Relaxed structures: P6/mmm LaCu2(10-11) on I41/amd Mo2N(001)

4 cells of LaCu2(10-11) on 5 of Mo2N(001), with [1-210] along [100]; the film is strained by −0.5% and −0.7% in the plane and +1.0% along its normal. The learned potential PET-MAD placed the film on the substrate, for up to three pairs of terminations. DFT then relaxed up to 6 Å on each side of the interface, with the rest of the substrate held and the rest of the film rigid, and the same atoms of each slab alone.

The interface (40 Cu, 20 La, 60 Mo and 30 N atoms), relaxed in r2SCAN+rVV10:
150
Lattice="4.2552 0 0 0 21.2762 0 0 0 38.4" pbc="T T F"
N 4.229 2.052 7.578
N 4.229 6.308 7.578
N 4.229 10.563 7.578
N 4.229 14.818 7.578
N 4.229 19.073 7.578
Mo 2.103 2.256 7.873
Mo 4.241 4.224 7.92
Mo 2.103 6.511 7.873
Mo 4.241 8.479 7.92
Mo 2.103 10.767 7.873
Mo 4.241 12.735 7.92
Mo 2.103 15.022 7.873
Mo 4.241 16.99 7.92
Mo 2.103 19.277 7.873
Mo 4.241 21.245 7.92
Mo 2.103 0.007 9.63
Mo 2.103 4.263 9.63
Mo 2.103 8.518 9.63
Mo 2.103 12.773 9.63
Mo 2.103 17.028 9.63
Mo 4.226 2.08 9.747
Mo 4.226 6.335 9.747
Mo 4.226 10.59 9.747
Mo 4.226 14.845 9.747
Mo 4.226 19.101 9.747
N 2.089 2.107 9.87
N 2.089 6.362 9.87
N 2.089 10.617 9.87
N 2.089 14.873 9.87
N 2.089 19.128 9.87
Mo 4.222 0.022 11.674
Mo 4.222 4.277 11.674
Mo 4.222 8.533 11.674
Mo 4.222 12.788 11.674
Mo 4.222 17.043 11.674
N 2.078 0.001 11.755
N 2.078 4.256 11.755
N 2.078 8.511 11.755
N 2.078 12.767 11.755
N 2.078 17.022 11.755
Mo 2.145 2.131 11.939
Mo 2.145 6.386 11.939
Mo 2.145 10.641 11.939
Mo 2.145 14.897 11.939
Mo 2.145 19.152 11.939
Mo 0.011 2.131 13.565
Mo 0.008 6.388 13.57
Mo 0.006 10.634 13.622
Mo 0.006 14.898 13.57
Mo 0.01 19.149 13.568
Mo 2.112 0 13.849
N 4.243 0.001 13.773
Mo 2.114 4.267 13.842
N 4.244 4.254 13.77
Mo 2.118 8.54 13.843
N 4.248 8.493 13.792
Mo 2.117 12.73 13.836
N 4.246 12.787 13.769
Mo 2.113 17.012 13.842
N 4.242 17.027 13.781
N 4.25 2.137 15.633
N 4.252 6.399 15.633
Mo 2.128 10.634 15.56
N 4.251 14.888 15.642
N 4.252 19.142 15.639
Mo 2.129 2.153 15.743
N 4.254 10.632 15.717
Mo 2.128 6.383 15.763
Mo 2.127 14.901 15.79
Mo 2.13 19.116 15.752
Mo 4.22 0.011 15.883
Mo 4.223 4.287 15.877
Mo 4.223 8.521 15.935
Mo 4.227 12.763 15.892
Mo 4.224 17.007 15.901
Mo 2.107 0.03 17.616
Mo 2.122 8.538 17.643
N 2.111 10.618 17.614
Mo 2.12 12.699 17.565
Mo 4.236 2.231 17.682
Mo 2.111 4.314 17.683
Mo 4.232 6.327 17.706
Mo 4.232 14.919 17.698
Mo 2.112 16.977 17.745
Mo 4.23 19.117 17.689
N 2.108 2.166 17.822
Mo 4.235 10.722 17.828
N 2.105 19.134 17.818
N 2.107 6.425 17.866
N 2.105 14.826 17.873
Cu 4.227 0.056 19.118
Cu 4.245 4.392 19.424
Cu 4.25 16.941 19.418
Cu 2.11 10.61 19.619
Cu 2.116 5.75 20.096
La 4.247 8.359 20.306
La 2.11 13.83 20.291
La 2.092 19.369 20.322
La 2.12 2.309 20.364
Cu 4.235 11.504 20.413
Cu 2.135 16.65 20.633
Cu 0.002 0.107 21.424
Cu 2.123 7.498 22.32
Cu 4.25 12.937 22.457
Cu 0.001 2.295 22.623
La 4.248 5.362 22.571
La 2.121 10.748 22.773
Cu 2.15 18.012 22.78
La 0.014 16.015 22.858
Cu 0.02 19.257 23.145
La 2.145 0.127 23.274
Cu 2.131 3.251 23.409
Cu 4.252 8.446 23.377
Cu 2.127 13.793 23.43
Cu 2.132 4.958 25.156
Cu 0.004 10.277 25.156
Cu 2.132 15.597 25.156
Cu 0.004 20.916 25.156
La 0.004 2.73 25.611
La 2.131 8.049 25.611
La 0.004 13.368 25.611
La 2.131 18.687 25.611
Cu 2.131 0.496 26.062
Cu 0.003 5.815 26.062
Cu 2.131 11.135 26.062
Cu 0.003 16.454 26.062
Cu 2.134 2.205 27.891
Cu 0.006 7.524 27.891
Cu 2.134 12.843 27.891
Cu 0.006 18.162 27.891
La 2.133 5.317 28.195
La 0.005 10.636 28.195
La 2.133 15.955 28.195
La 0.005 21.274 28.195
Cu 0.005 3.059 28.84
Cu 2.133 8.379 28.84
Cu 0.005 13.697 28.84
Cu 2.133 19.017 28.84
Cu 4.254 5 30.432
Cu 2.127 10.319 30.432
Cu 4.254 15.639 30.432
Cu 2.127 20.957 30.432
La 2.125 2.795 30.941
La 4.253 8.114 30.941
La 2.125 13.433 30.941
La 4.253 18.753 30.941
Cu 4.254 0.634 31.047
Cu 2.127 5.953 31.047
Cu 4.254 11.273 31.047
Cu 2.127 16.591 31.047

The strained slab of P6/mmm LaCu2(10-11) alone (40 Cu and 20 La atoms), relaxed in r2SCAN+rVV10:
60
Lattice="4.2552 0 0 0 21.2762 0 0 0 24" pbc="T T F"
Cu 0.672 5.196 6.434
Cu 2.799 10.515 6.434
Cu 0.672 15.835 6.433
Cu 2.801 21.155 6.433
La 2.8 3.024 6.677
La 0.671 8.342 6.676
La 2.799 13.661 6.677
La 0.673 18.981 6.678
Cu 0.673 0.798 7.075
Cu 2.8 6.117 7.076
Cu 0.671 11.435 7.076
Cu 2.8 16.755 7.075
Cu 0.673 2.592 8.788
Cu 2.8 7.911 8.788
Cu 0.672 13.229 8.789
Cu 2.801 18.549 8.789
La 2.801 0.321 9.346
La 0.673 5.641 9.346
La 2.8 10.96 9.347
La 0.673 16.278 9.346
Cu 2.801 3.437 9.755
Cu 0.672 8.755 9.754
Cu 2.8 14.074 9.755
Cu 0.673 19.393 9.755
Cu 2.802 5.188 11.549
Cu 0.674 10.507 11.549
Cu 2.802 15.826 11.549
Cu 0.674 21.145 11.549
La 0.674 2.959 12.004
La 2.801 8.278 12.004
La 0.674 13.597 12.004
La 2.801 18.916 12.004
Cu 2.801 0.726 12.456
Cu 0.673 6.045 12.456
Cu 2.801 11.364 12.456
Cu 0.673 16.683 12.456
Cu 2.804 2.434 14.284
Cu 0.676 7.753 14.284
Cu 2.804 13.072 14.284
Cu 0.676 18.391 14.284
La 0.675 0.227 14.589
La 2.803 5.546 14.589
La 0.675 10.866 14.589
La 2.803 16.185 14.589
Cu 0.675 3.289 15.234
Cu 2.803 8.608 15.234
Cu 0.675 13.927 15.234
Cu 2.803 19.246 15.234
Cu 0.669 5.23 16.826
Cu 2.797 10.549 16.826
Cu 0.669 15.868 16.826
Cu 2.797 21.187 16.826
La 2.795 3.025 17.334
La 0.668 8.344 17.334
La 2.795 13.663 17.334
La 0.668 18.982 17.334
Cu 0.669 0.864 17.44
Cu 2.797 6.183 17.44
Cu 0.669 11.502 17.44
Cu 2.797 16.821 17.44
